Zr3AlP (Cmcm)

This crystal was built from Zr3SiN (Cmcm; itself a constructed crystal) by replacing N by P, then replacing Si by Al.

We optimised the atoms and lattice with plane-wave PBEsol, keeping the symmetry. For comparison we relaxed it with the hybrid HSEsol and the machine-learned potential PET-MAD-S 1.6.

Computing times, on virtual CPUs of a shared AMD EPYC server
Method | k-points | One run
PBEsol | 8×8×3 | 38 s on 1 CPU
r2SCAN | 8×8×3 | 34 s on 1 CPU
HSEsol | 8×8×3 | 46 s on 6 CPUs
PET-MAD-S 1.6 | n/a | under 1 s on 1 CPU
One run is the wall time to compute the 10-atom cell from scratch, at fixed geometry with those k-points, plus any analysis of its bands, orbitals and charges, which differs between methods.

The formation energy's elemental references include orthorhombic P. HSEsol tends to make a metal's bands too wide and its moments too large, so a GGA is often nearer to measurement. HSEsol is HSE06's screened hybrid on PBEsol in place of PBE. The density of states is a broadened average over interpolated bands, and can be 20% or more from the value at the Fermi level itself.

Property | Method and value
Formation energy (eV/atom) | PBEsol gives −0.788, PET-MAD-S 1.6 gives −0.861
Volume per atom (Å³) | PBEsol gives 20.00, HSEsol gives 20.03, PET-MAD-S 1.6 gives 20.63
Bulk modulus (GPa) | PBEsol gives 111, PET-MAD-S 1.6 gives 115
Density of states at E_F (states/eV per atom) | PBEsol gives 0.76, HSEsol gives 0.56
Shear modulus (GPa) | PBEsol gives 38, PET-MAD-S 1.6 gives 49
Debye temperature from elasticity (K) | PBEsol gives 324, PET-MAD-S 1.6 gives 368

It has no band gap in PBEsol, and the states at the Fermi level are mainly Zr d. It has none in HSEsol either.

At 0 K, PBEsol finds no imaginary vibration at the zone centre.

The crystal is orthorhombic (Cmcm). Its primitive cell in POSCAR format:
Zr3AlP
1.0
1.8292 -5.6899 0
1.8292 5.6899 0
0 0 9.609
P Al Zr
2 2 6
Direct
0 0 0
0 0 0.5
0.2507 0.7493 0.25
0.7493 0.2507 0.75
0.944 0.056 0.25
0.056 0.944 0.75
0.6441 0.3559 0.057
0.3559 0.6441 0.943
0.3559 0.6441 0.557
0.6441 0.3559 0.443